Monoclinic Hf2TiSiGe from first principles

Hf2TiSiGe was derived from Hf2NiSi2 (C2/m; itself a constructed crystal) by replacing Ni by Ti, then replacing 50% of the Si by Ge in an ordered pattern.

The geometry is from r2SCAN (our DFT code, 500 eV cutoff) under symmetry constraints. Values from the hybrid HSE06 (our DFT code), PBEsol (our DFT code) and the machine-learned potential MACE-MPA-0 follow a separate relaxation.

Computing times, on virtual CPUs of a shared AMD EPYC server
Method | k-points | One run
r2SCAN (our DFT code) | 10×10×4 | 2.6 min on 2 CPUs
r2SCAN (GPAW) | 10×10×4 | not given
PBEsol (our DFT code) | 10×10×4 | 3.1 min on 1 CPU
LAK (VASP) | 10×10×4 | not given
TM (VASP) | 10×10×4 | not given
HSE06 (our DFT code) | 10×10×4 | 92 s on 16 CPUs
MACE-MPA-0 | n/a | under 1 s on 1 CPU
One run is the wall time to compute the 10-atom cell from scratch, at fixed geometry with those k-points, plus any analysis of its bands, orbitals and charges, which differs between methods.

HSE06 tends to make a metal's bands too wide and its moments too large, so a GGA is often nearer to measurement. The density of states is a broadened average over interpolated bands, and can be 20% or more from the value at the Fermi level itself. The k-mesh alone can make changes of about 3% in the density of states, so its trend here is hardly resolved.

Property | r2SCAN | HSE06 | PBEsol | MACE-MPA-0
Formation energy (eV/atom) | −0.665 | −0.691 | −0.683 | −0.640
Volume per atom (Å³) | 17.76 | 17.80 | 17.41 | 17.76
Bulk modulus (GPa) | n/a | n/a | n/a | 141
Density of states within 0.4 eV of E_F (states/eV per atom) | 0.59 | 0.43 | 0.66 | n/a

It has no band gap in r2SCAN, and the states at the Fermi level are mainly Hf d and Ti d. It has none in HSE06 either. M11-L in the program VASP has no result, as it failed a test of convergence.

At 0 K, MACE-MPA-0 finds no imaginary vibration in a supercell of 40 atoms.

The crystal is monoclinic (Cm). Its primitive cell in POSCAR format:
Hf2TiSiGe
1.0
-1.8927 -5.4594 0.0954
1.8927 -5.4594 0.0954
0 4.7726 8.5112
Ge Si Ti Hf
2 2 2 4
Direct
0.3776 0.3776 0.9345
0.5199 0.5199 0.3865
0.6244 0.6244 0.0658
0.4811 0.4811 0.6139
0.2808 0.2808 0.1298
0.7137 0.7137 0.8687
0.0173 0.0173 0.184
0.9878 0.9878 0.8155
0.1945 0.1945 0.6067
0.8029 0.8029 0.3944